Relaxed point defects in Mg2SiO4 (Imma)

Each is one defect in a periodic cell, named by the atoms that it adds and removes. Nearby atoms may have rearranged, and its site needn't be the most stable one. Unless it was free, the lattice is the bulk crystal's, which may come from another functional.

One interstitial Ag atom (AgMg16O32Si8), relaxed in r2SCAN with the lattice free:
57
Lattice="-11.3786 0.0129 0 8.5405 -5.7096 4.3959 -17.081 11.419 0.0002" pbc="T T T"
Mg -5.692 0.009 0.042
Mg -11.384 5.71 0.043
O -12.878 1.427 0.059
O -4.214 1.413 0.059
O -15.577 4.305 0.059
O -12.862 4.306 0.059
Mg -11.38 2.866 0.322
Mg -5.696 2.853 0.322
O -9.946 1.36 0.436
O -7.116 1.362 0.43
O -9.96 4.358 0.43
O -7.13 4.359 0.436
Si -2.858 1.381 0.991
Si -14.218 4.338 0.991
Si -8.527 1.348 1.258
Si -8.549 4.371 1.258
O -17.079 8.569 1.479
O -14.227 2.866 1.835
Mg -1.507 -1.391 1.876
Mg 1.494 -1.433 1.872
Mg -15.569 7.11 1.876
Mg -18.57 7.152 1.872
O -22.768 8.576 1.886
O -2.861 0.128 2.059
O -8.538 2.86 2.074
O -14.215 5.591 2.059
Mg -4.266 -1.428 2.234
Mg -12.81 7.147 2.234
Mg -7.073 -1.45 2.28
O -8.524 0.032 2.254
O -11.443 0.064 2.258
O -5.635 0.091 2.298
O -11.441 5.629 2.298
O -17.011 5.668 2.258
O -8.552 5.687 2.254
Mg -21.382 7.182 2.28
O 2.814 -2.872 2.505
O -2.809 -2.828 2.505
O -11.458 2.854 2.516
O -5.618 2.865 2.515
Si -11.445 1.337 3.314
Si -5.634 1.372 3.334
Si -11.442 4.347 3.334
Si -17.009 4.395 3.314
Ag 0.002 -2.85 3.593
Mg -8.538 2.86 3.993
O -10.067 1.369 4.216
O -7.018 1.382 4.223
Mg -14.227 2.866 4.159
O -10.059 4.338 4.223
O -7.009 4.351 4.216
Mg -8.547 -0.026 4.321
O -12.762 1.396 4.295
O -4.312 1.401 4.308
O -15.693 4.336 4.295
O -12.764 4.318 4.308
Mg -19.908 5.758 4.321

Bi in place of one Si atom (BiMg32O64Si15, charge -1), loosely relaxed in r2SCAN:
112
Lattice="-5.7005 0 -8.248 -5.7005 0 8.248 0 11.4393 0" pbc="T T T"
Mg -5.7 5.738 -8.199
Mg -5.7 2.901 -8.09
O -5.7 8.478 -6.489
O -5.7 11.076 -6.463
O -5.698 3.356 -6.223
O -5.7 5.826 -6.108
Bi -5.702 1.365 -5.214
Si -5.7 4.519 -5.125
O -7.048 4.364 -4.18
O -4.352 4.365 -4.179
Mg -8.541 5.731 -4.122
Mg -2.859 5.731 -4.122
O -7.064 10.04 -4.069
O -4.337 10.041 -4.069
O -7.069 7.145 -4.048
O -4.331 7.145 -4.048
O -7.389 1.42 -3.93
O -4.014 1.421 -3.931
Mg -8.539 8.578 -3.892
Mg -2.861 8.579 -3.892
Si -5.7 7.108 -3.153
Si -5.7 10.081 -3.162
O -5.7 8.593 -2.323
O -8.593 2.938 -2.244
O -2.808 2.937 -2.244
Mg -1.429 1.488 -2.067
Mg -7.125 4.27 -2.067
Mg -4.276 4.27 -2.067
O -5.7 5.849 -2.094
O -5.7 11.332 -2.097
Mg -7.169 1.482 -2.005
Mg -4.232 1.482 -2.006
Mg -9.981 4.311 -2.048
Mg -1.419 4.311 -2.048
O -8.536 5.841 -2.039
O -2.864 5.841 -2.039
O -8.576 11.317 -1.99
O -2.825 11.318 -1.99
O -5.7 2.872 -1.772
O -8.505 8.562 -1.822
O -2.895 8.562 -1.822
Si -8.535 7.086 -0.979
Si -2.865 7.086 -0.979
Si -8.535 10.042 -0.98
Si -2.866 10.042 -0.98
Mg -5.7 8.575 -0.238
O -9.894 7.12 -0.083
O -7.18 7.12 -0.058
O -4.22 7.12 -0.058
O -1.506 7.12 -0.083
O -9.897 9.951 -0.118
O -7.177 10.024 -0.06
O -4.223 10.024 -0.06
O -1.503 9.952 -0.118
O -9.891 4.371 0.02
O -1.509 4.371 0.02
Mg -5.7 5.716 -0.001
Mg -5.7 11.436 -0.01
O -9.928 1.402 0.064
O -7.188 1.4 0.077
O -4.212 1.4 0.077
O -1.472 1.402 0.064
O -7.18 4.322 0.077
O -4.221 4.322 0.077
Mg -5.7 2.867 0.241
Si -8.563 1.364 0.969
Si -2.837 1.364 0.97
Si -8.56 4.35 0.961
Si -2.84 4.35 0.962
O -8.56 2.858 1.793
O -2.84 2.858 1.794
O -5.7 8.577 1.794
O -8.558 0.099 2.016
O -2.842 0.098 2.016
O -8.552 5.608 2.024
O -2.849 5.609 2.024
Mg -9.967 9.88 1.993
Mg -1.433 9.88 1.993
O -5.7 0.11 2.102
O -5.7 5.619 2.104
Mg -9.962 7.181 2.054
Mg -7.119 7.169 2.059
Mg -4.281 7.169 2.059
Mg -1.439 7.181 2.054
Mg -7.125 9.98 2.054
Mg -4.276 9.98 2.054
O -5.7 2.871 2.325
O -8.53 8.559 2.328
O -2.87 8.559 2.328
Si -5.701 1.376 3.155
Si -5.7 4.358 3.156
Mg -8.501 2.883 3.944
Mg -2.901 2.883 3.945
O -7.033 1.409 4.076
O -4.368 1.409 4.076
O -7.058 4.339 4.064
O -4.343 4.339 4.064
O -7.063 7.125 4.178
O -4.338 7.125 4.178
O -7.057 10.017 4.174
O -4.343 10.017 4.174
Mg -8.497 11.417 4.152
Mg -2.904 11.417 4.153
Si -5.7 7.095 5.083
Si -5.7 10.063 5.084
O -5.7 8.579 5.91
O -5.7 5.848 6.146
O -5.7 11.334 6.118
Mg -4.272 1.488 6.181
O -5.7 2.886 6.428
Mg -5.7 8.547 8.006
Mg -5.7 11.358 8.16

Bi in place of one Si atom (BiMg32O64Si15, atomic moments summing to 0.9 μB), loosely relaxed in r2SCAN:
112
Lattice="-5.7005 0 -8.248 -5.7005 0 8.248 0 11.4393 0" pbc="T T T"
Mg -5.7 5.735 -8.228
Mg -5.7 2.891 -8.074
O -5.7 8.484 -6.482
O -5.7 11.111 -6.455
O -5.7 3.177 -6.116
O -5.7 5.733 -6.131
Bi -5.7 1.287 -5.147
Si -5.7 4.469 -5.097
O -7.055 4.346 -4.175
O -4.345 4.346 -4.175
Mg -8.545 5.734 -4.115
Mg -2.855 5.734 -4.115
O -7.064 7.137 -4.057
O -4.335 7.137 -4.057
O -7.055 10.066 -4.083
O -4.344 10.066 -4.083
O -7.368 1.454 -3.956
O -4.033 1.454 -3.956
Mg -8.544 8.572 -3.894
Mg -2.856 8.572 -3.894
Si -5.7 7.099 -3.155
Si -5.7 10.072 -3.158
O -8.588 2.916 -2.259
O -2.812 2.915 -2.259
O -5.7 8.591 -2.33
Mg -7.126 4.266 -2.061
Mg -4.274 4.266 -2.061
O -5.7 5.839 -2.1
O -5.7 11.344 -2.115
Mg -7.172 1.479 -1.982
Mg -4.228 1.479 -1.983
Mg -9.981 4.301 -2.046
Mg -1.419 4.301 -2.045
O -8.538 5.832 -2.032
O -2.861 5.832 -2.032
O -8.57 11.322 -1.998
O -2.829 11.322 -1.997
O -5.7 2.859 -1.777
O -8.511 8.563 -1.82
O -2.889 8.563 -1.82
Si -8.534 7.083 -0.975
Si -2.865 7.083 -0.975
Si -8.537 10.043 -0.98
Si -2.863 10.043 -0.98
Mg -5.7 8.571 -0.234
O -9.895 7.114 -0.077
O -7.179 7.118 -0.059
O -4.221 7.118 -0.059
O -1.504 7.114 -0.077
O -9.902 9.964 -0.111
O -7.181 10.029 -0.06
O -4.219 10.029 -0.06
O -1.497 9.964 -0.11
O -9.907 4.345 0.046
O -1.492 4.345 0.046
Mg -5.7 5.714 -0.002
Mg -5.7 11.432 0.001
O -9.933 1.394 0.077
O -7.188 1.395 0.083
O -4.212 1.395 0.083
O -1.467 1.395 0.077
O -7.184 4.314 0.073
O -4.215 4.314 0.073
Mg -5.7 2.868 0.248
Si -8.561 1.363 0.974
Si -2.839 1.363 0.974
Si -8.558 4.346 0.965
Si -2.842 4.346 0.965
O -8.559 2.854 1.801
O -2.84 2.854 1.801
O -5.7 8.573 1.794
O -8.577 0.103 2.031
O -2.822 0.103 2.031
O -8.55 5.6 2.028
O -2.85 5.601 2.028
Mg -9.948 9.866 1.989
Mg -1.451 9.866 1.989
O -5.7 0.106 2.106
O -5.7 5.616 2.1
Mg -9.964 7.155 2.053
Mg -7.118 7.164 2.061
Mg -4.282 7.164 2.061
Mg -1.436 7.155 2.053
Mg -7.121 9.969 2.059
Mg -4.279 9.969 2.058
O -5.7 2.87 2.332
O -8.533 8.55 2.328
O -2.867 8.55 2.328
Si -5.7 1.374 3.156
Si -5.7 4.362 3.157
Mg -8.472 2.904 3.927
Mg -2.928 2.904 3.927
O -7.039 1.41 4.074
O -4.361 1.41 4.074
O -7.054 4.342 4.071
O -4.346 4.342 4.071
O -7.062 7.122 4.182
O -4.338 7.122 4.182
O -7.058 10.013 4.174
O -4.341 10.013 4.174
Mg -8.482 11.415 4.155
Mg -2.918 11.415 4.155
Si -5.7 7.09 5.086
Si -5.7 10.055 5.082
O -5.7 8.576 5.914
O -5.7 11.334 6.11
Mg -7.123 1.485 6.181
Mg -4.277 1.485 6.181
O -5.7 5.842 6.151
O -5.7 2.878 6.437
Mg -5.7 8.539 8
Mg -5.7 11.363 8.131

Bi in place of one Si atom (BiMg64O128Si31, charge +1), loosely relaxed in r2SCAN:
224
Lattice="11.401 0 -8.248 -11.401 0 -8.248 0 11.4393 -8.248" pbc="T T T"
O 0 11.192 -22.889
O -1.365 7.133 -20.562
O 1.365 7.133 -20.562
O -4.353 10.018 -20.56
O 4.353 10.018 -20.56
O -1.35 10.095 -20.587
O 1.35 10.095 -20.587
Mg -2.944 11.415 -20.579
Mg 2.944 11.415 -20.579
Mg -2.857 8.57 -20.383
Mg 2.857 8.57 -20.383
Si 0 7.091 -19.662
Si 0 10.073 -19.651
O 0 8.593 -18.839
O 0 5.838 -18.603
O -5.709 11.329 -18.596
O 5.71 11.329 -18.596
O 0 11.363 -18.627
O -2.848 5.835 -18.518
O 2.848 5.835 -18.518
O -2.875 11.333 -18.493
O 2.876 11.333 -18.493
O 0 2.866 -18.318
O -2.852 8.586 -18.292
O 2.852 8.586 -18.292
Si -2.85 7.094 -17.462
Si 2.85 7.094 -17.462
Si -8.538 10.057 -17.482
Si 8.538 10.057 -17.482
Si -2.861 10.067 -17.448
Si 2.862 10.067 -17.448
Mg -5.701 8.575 -16.727
Mg 0 8.59 -16.732
Mg 5.701 8.575 -16.727
O -4.21 7.125 -16.553
O -1.484 7.139 -16.562
O 1.484 7.139 -16.562
O 4.21 7.125 -16.553
O -1.485 10.046 -16.563
O 1.485 10.046 -16.563
Mg -5.69 5.722 -16.491
Mg 0 5.744 -16.499
Mg 5.69 5.722 -16.491
O -7.192 10.036 -16.549
O -4.223 10.031 -16.544
O 4.223 10.031 -16.544
O 7.192 10.036 -16.549
Mg -5.703 11.437 -16.493
Mg 5.703 11.437 -16.493
O -1.46 1.398 -16.411
O 1.461 1.398 -16.411
O -4.209 4.316 -16.428
O -1.486 4.336 -16.45
O 1.486 4.336 -16.45
O 4.209 4.316 -16.428
Mg 0 2.891 -16.336
Si -2.842 4.358 -15.531
Si 2.842 4.358 -15.531
O -2.838 2.861 -14.696
O 2.838 2.861 -14.696
O -5.699 8.577 -14.7
O 0 8.606 -14.708
O 5.699 8.577 -14.7
O -2.807 0.124 -14.452
O 2.807 0.124 -14.452
O -2.843 5.613 -14.471
O 2.843 5.613 -14.471
Mg -9.934 9.865 -14.506
Mg 9.934 9.865 -14.506
O -5.702 5.616 -14.393
O 5.703 5.616 -14.393
O 0 5.711 -14.387
Mg -7.115 7.168 -14.432
Mg -4.273 7.182 -14.433
Mg -1.429 7.21 -14.441
Mg 1.429 7.21 -14.441
Mg 4.273 7.182 -14.433
Mg 7.115 7.168 -14.432
Mg -7.115 9.969 -14.432
Mg -4.277 9.978 -14.43
Mg -1.428 9.989 -14.434
Mg 1.428 9.989 -14.434
Mg 4.277 9.978 -14.43
Mg 7.115 9.969 -14.432
O 0 3.088 -14.316
O -5.702 2.866 -14.159
O 5.702 2.866 -14.159
O -8.536 8.551 -14.162
O -2.852 8.586 -14.167
O 2.852 8.586 -14.167
O 8.536 8.551 -14.162
Bi 0 1.264 -13.347
Si -5.728 1.373 -13.335
Si 5.728 1.373 -13.335
Si -5.72 4.361 -13.336
Si 5.72 4.361 -13.336
Si 0 4.466 -13.331
Mg -2.97 2.917 -12.594
Mg 2.97 2.917 -12.594
O -4.382 1.411 -12.41
O 4.382 1.41 -12.41
O -7.077 4.319 -12.429
O -4.362 4.346 -12.421
O -1.362 4.33 -12.432
O 1.362 4.33 -12.432
O 4.362 4.346 -12.422
O 7.077 4.319 -12.428
Mg -8.549 5.723 -12.367
Mg -2.855 5.74 -12.366
Mg 2.855 5.74 -12.366
Mg 8.549 5.723 -12.367
O -7.064 7.121 -12.309
O -4.34 7.13 -12.312
O -1.365 7.129 -12.309
O 1.365 7.129 -12.309
O 4.34 7.129 -12.312
O 7.064 7.121 -12.308
O -4.33 10.039 -12.31
O -1.367 10.035 -12.319
O 1.367 10.035 -12.319
O 4.33 10.039 -12.31
O -1.634 1.478 -12.237
O 1.634 1.478 -12.238
Mg -2.852 8.582 -12.141
Mg 2.852 8.582 -12.141
Si -5.701 7.091 -11.403
Si 0 7.097 -11.407
Si 5.701 7.091 -11.403
Si -5.686 10.065 -11.399
Si 0 10.068 -11.426
Si 5.686 10.065 -11.399
O -8.557 2.865 -10.573
O 8.557 2.865 -10.573
O -5.699 8.579 -10.571
O 0 8.586 -10.585
O 5.699 8.579 -10.571
O -2.884 2.887 -10.541
O 2.884 2.887 -10.541
O 0 5.83 -10.357
O 0 11.343 -10.387
Mg -9.973 1.47 -10.329
Mg -7.134 1.464 -10.311
Mg -4.301 1.47 -10.295
Mg 4.301 1.47 -10.295
Mg 7.134 1.464 -10.311
Mg 9.973 1.47 -10.329
Mg -9.975 4.275 -10.319
Mg -7.135 4.265 -10.304
Mg -4.298 4.285 -10.291
Mg -1.429 4.268 -10.311
Mg 1.429 4.268 -10.311
Mg 4.298 4.285 -10.291
Mg 7.135 4.264 -10.304
Mg 9.975 4.275 -10.319
O -5.708 5.833 -10.346
O -2.859 5.824 -10.274
O 2.859 5.823 -10.274
O 5.708 5.833 -10.346
O -2.848 11.334 -10.269
O 2.848 11.334 -10.269
Mg -1.475 1.473 -10.201
Mg 1.475 1.473 -10.202
O -2.872 8.568 -10.058
O 2.872 8.568 -10.058
O -5.715 2.866 -10.032
O 0 2.853 -10.036
O 5.715 2.866 -10.032
Si -2.862 7.083 -9.219
Si 2.863 7.083 -9.219
Mg 0 8.539 -8.507
O -1.492 9.994 -8.351
O 1.492 9.994 -8.351
Mg 0 11.382 -8.373
Mg 0 5.712 -8.254
O -4.22 7.119 -8.307
O -1.496 7.107 -8.321
O 1.496 7.107 -8.321
O 4.221 7.119 -8.307
Mg 0 0.001 -8.227
O -7.195 1.398 -8.182
O -4.22 1.404 -8.178
O -1.487 1.406 -8.16
O 1.487 1.406 -8.16
O 4.22 1.405 -8.178
O 7.195 1.398 -8.182
O -4.223 4.318 -8.181
O -1.49 4.311 -8.189
O 1.49 4.311 -8.189
O 4.223 4.318 -8.181
Mg -5.708 2.864 -8.005
Mg 0 2.871 -7.993
Mg 5.708 2.864 -8.005
Si -8.555 1.372 -7.283
Si -2.86 1.37 -7.266
Si 2.86 1.37 -7.266
Si 8.555 1.372 -7.283
Si -2.855 4.347 -7.283
Si 2.855 4.347 -7.283
O 0 8.496 -6.48
O -2.856 2.862 -6.448
O 2.856 2.862 -6.448
O -2.856 0.105 -6.223
O 2.856 0.105 -6.223
O -2.853 5.604 -6.225
O 0 5.592 -6.15
O 2.854 5.604 -6.225
Mg -1.432 7.126 -6.193
Mg 1.432 7.126 -6.193
O -5.707 0.11 -6.139
O 0 0.109 -6.141
O 5.707 0.11 -6.139
O 0 2.858 -5.913
Si 0 1.369 -5.087
Si 0 4.344 -5.084
Mg -2.841 2.866 -4.357
Mg 2.842 2.866 -4.357
O -4.311 1.408 -4.187
O -1.365 1.405 -4.186
O 1.365 1.405 -4.186
O 4.311 1.408 -4.187
O -1.364 4.323 -4.182
O 1.364 4.323 -4.182
Mg -2.845 0 -4.125
Mg 2.845 0 -4.125

Li in place of one Mg atom (LiMg31O64Si16, charge +1), loosely relaxed in r2SCAN:
112
Lattice="-5.7005 0 -8.248 -5.7005 0 8.248 0 11.4393 0" pbc="T T T"
Mg -5.682 0.04 -8.204
O -5.705 8.573 -6.476
O -5.699 5.587 -6.173
Mg -4.3 7.168 -6.21
O -5.688 0.109 -6.135
O -5.686 2.854 -5.88
Si -5.682 1.372 -5.083
Si -5.683 4.338 -5.098
O -7.051 1.4 -4.177
O -4.314 1.401 -4.169
O -7.057 4.335 -4.202
O -4.318 4.309 -4.175
Mg -8.543 0.009 -4.123
Mg -2.866 5.719 -4.135
O -7.051 7.138 -4.096
O -4.338 7.11 -4.092
O -7.066 10.035 -4.073
O -4.344 10.019 -4.084
Mg -2.869 11.416 -4.147
Mg -8.546 8.593 -3.892
Mg -2.862 8.574 -3.895
Si -5.698 7.09 -3.178
Si -5.702 10.062 -3.17
O -8.53 2.897 -2.356
O -2.753 2.855 -2.292
O -5.699 8.571 -2.34
Mg -4.286 1.441 -2.07
Mg -7.086 1.453 -2.082
Mg -7.078 4.261 -2.122
Mg -4.268 4.262 -2.057
O -5.699 5.828 -2.121
O -8.501 5.869 -2.063
O -5.694 11.318 -2.11
Mg -1.553 1.273 -2.029
Mg -1.485 4.393 -1.999
O -2.882 5.85 -2.035
O -8.515 11.316 -2.03
O -2.902 11.284 -2.038
Mg -9.828 1.437 -1.948
O -5.673 2.855 -1.818
O -8.548 8.579 -1.797
O -2.869 8.574 -1.799
Si -8.547 7.1 -0.973
Si -2.875 7.099 -0.965
Si -2.865 10.046 -0.956
Si -8.547 10.065 -0.962
Mg -5.707 8.579 -0.24
O -10.022 4.256 -0.104
O -9.924 7.062 -0.086
O -7.193 7.115 -0.056
O -4.234 7.115 -0.061
O -1.503 7.138 -0.073
O -9.92 10.005 -0.074
O -7.188 10.032 -0.051
O -1.488 10.049 -0.075
O -9.815 1.263 0.034
O -4.222 1.395 0.042
O -1.519 1.386 -0.001
O -7.222 4.267 -0.01
O -1.592 4.382 0.023
Mg -5.728 5.719 -0.022
Mg -0.077 5.707 -0.002
O -4.219 10.023 -0.044
Mg -5.691 11.42 0
O -7.14 1.387 0.064
O -4.278 4.313 0.067
Mg -5.691 2.833 0.224
Li -0.447 2.864 0.514
Si -2.859 1.368 0.943
Si -8.532 4.225 0.928
Si -8.51 1.283 0.956
Si -2.909 4.37 0.959
O -8.562 2.797 1.766
O -2.856 2.866 1.769
O -5.704 8.581 1.796
O -8.631 5.505 1.918
O -8.51 0.065 2.05
O -2.851 0.131 2.022
O -2.889 5.63 2.013
Mg -7.13 7.184 2.036
Mg -1.435 7.199 2.04
O -5.687 0.117 2.133
O -5.752 5.603 2.087
Mg -4.288 7.196 2.051
Mg -9.975 9.958 2.05
Mg -7.119 9.962 2.075
Mg -4.275 9.986 2.07
Mg -1.423 9.987 2.06
O -5.721 2.857 2.34
O -8.556 8.547 2.319
O -2.856 8.59 2.326
Si -5.714 4.354 3.144
Si -5.694 1.371 3.188
Mg -8.539 2.85 3.903
Mg -2.818 2.856 3.863
O -4.332 4.328 4.029
O -7.05 1.411 4.118
O -4.349 1.447 4.127
O -7.047 4.311 4.103
Mg -2.805 5.756 4.05
O -7.078 7.12 4.161
O -4.341 7.129 4.171
O -7.065 10.048 4.198
O -4.334 10.062 4.194
Si -5.712 7.123 5.063
Si -5.697 10.102 5.095
O -5.707 8.602 5.908
Mg -4.16 4.47 6.005
O -5.707 5.849 6.113
O -5.693 11.394 6.149
O -5.166 3.317 7.209
Mg -5.707 8.585 7.997

Li in place of one Mg atom (LiMg31O64Si16, atomic moments summing to 0.8 μB), loosely relaxed in r2SCAN:
112
Lattice="-5.7005 0 -8.248 -5.7005 0 8.248 0 11.4393 0" pbc="T T T"
Mg -5.697 0.04 -8.223
Mg -5.697 5.673 -8.222
Li -5.721 2.858 -7.815
O -5.7 8.576 -6.461
O -5.699 0.113 -6.14
O -5.701 5.601 -6.139
O -5.701 2.857 -5.861
Si -5.7 1.374 -5.08
Si -5.7 4.34 -5.08
O -7.067 1.393 -4.171
O -4.331 1.393 -4.173
O -7.068 4.321 -4.171
O -4.332 4.321 -4.172
Mg -8.54 5.722 -4.136
Mg -2.859 5.721 -4.136
O -7.062 7.122 -4.068
O -4.336 7.121 -4.067
O -7.062 10.031 -4.068
O -4.336 10.031 -4.068
Mg -8.539 11.431 -4.137
Mg -2.859 11.432 -4.137
Mg -8.547 8.577 -3.892
Mg -2.852 8.576 -3.892
Si -5.699 7.087 -3.162
Si -5.699 10.066 -3.162
O -8.558 2.857 -2.327
O -2.839 2.857 -2.327
O -5.699 8.577 -2.331
Mg -7.114 1.459 -2.064
Mg -4.284 1.46 -2.067
Mg -7.114 4.255 -2.063
Mg -4.285 4.254 -2.067
O -5.699 5.826 -2.107
O -5.698 11.328 -2.107
Mg -9.909 1.39 -2.036
Mg -1.49 1.392 -2.035
Mg -9.909 4.323 -2.035
Mg -1.49 4.322 -2.034
O -8.532 5.839 -2.03
O -2.867 5.838 -2.029
O -8.532 11.313 -2.031
O -2.867 11.315 -2.03
O -5.7 2.857 -1.8
O -8.545 8.576 -1.795
O -2.852 8.576 -1.794
Si -8.545 7.091 -0.962
Si -2.853 7.091 -0.962
Si -8.545 10.062 -0.963
Si -2.853 10.062 -0.963
Mg -5.698 8.577 -0.234
O -9.913 7.113 -0.068
O -7.182 7.118 -0.058
O -4.216 7.118 -0.058
O -1.485 7.111 -0.069
O -9.914 10.039 -0.07
O -7.182 10.034 -0.059
O -4.215 10.035 -0.058
O -1.484 10.041 -0.069
Mg -5.699 -0.001 -0.001
O -9.899 1.391 0.007
O -1.496 1.397 0.009
O -9.901 4.32 0.009
O -1.496 4.317 0.009
Mg -5.7 5.714 -0.001
O -7.18 1.402 0.055
O -4.217 1.403 0.055
O -7.181 4.311 0.056
O -4.218 4.31 0.055
Mg -5.699 2.857 0.234
Si -8.561 1.373 0.942
Si -2.837 1.374 0.942
Si -8.562 4.339 0.943
Si -2.838 4.34 0.942
O -8.56 2.856 1.781
O -2.838 2.857 1.781
O -5.699 8.576 1.796
O -8.554 0.115 2.008
O -2.844 0.118 2.009
O -8.554 5.596 2.01
O -2.845 5.596 2.009
O -5.699 0.106 2.114
O -5.699 5.609 2.114
Mg -9.979 7.176 2.056
Mg -7.128 7.178 2.061
Mg -4.271 7.178 2.061
Mg -1.421 7.177 2.055
Mg -9.978 9.976 2.055
Mg -7.127 9.974 2.06
Mg -4.271 9.975 2.06
Mg -1.421 9.976 2.055
O -5.698 2.857 2.343
O -8.551 8.576 2.329
O -2.848 8.577 2.33
Si -5.699 1.365 3.163
Si -5.699 4.35 3.164
Mg -8.562 2.857 3.888
Mg -2.838 2.857 3.887
O -7.056 1.409 4.086
O -4.344 1.408 4.088
O -7.056 4.305 4.087
O -4.344 4.307 4.089
O -7.064 7.112 4.189
O -4.335 7.113 4.189
O -7.065 10.04 4.188
O -4.335 10.04 4.188
Si -5.7 7.084 5.092
Si -5.7 10.069 5.091
O -5.7 8.577 5.917
O -5.701 5.813 6.142
O -5.7 11.34 6.14
O -5.697 2.857 6.306
Mg -5.699 8.576 8.012
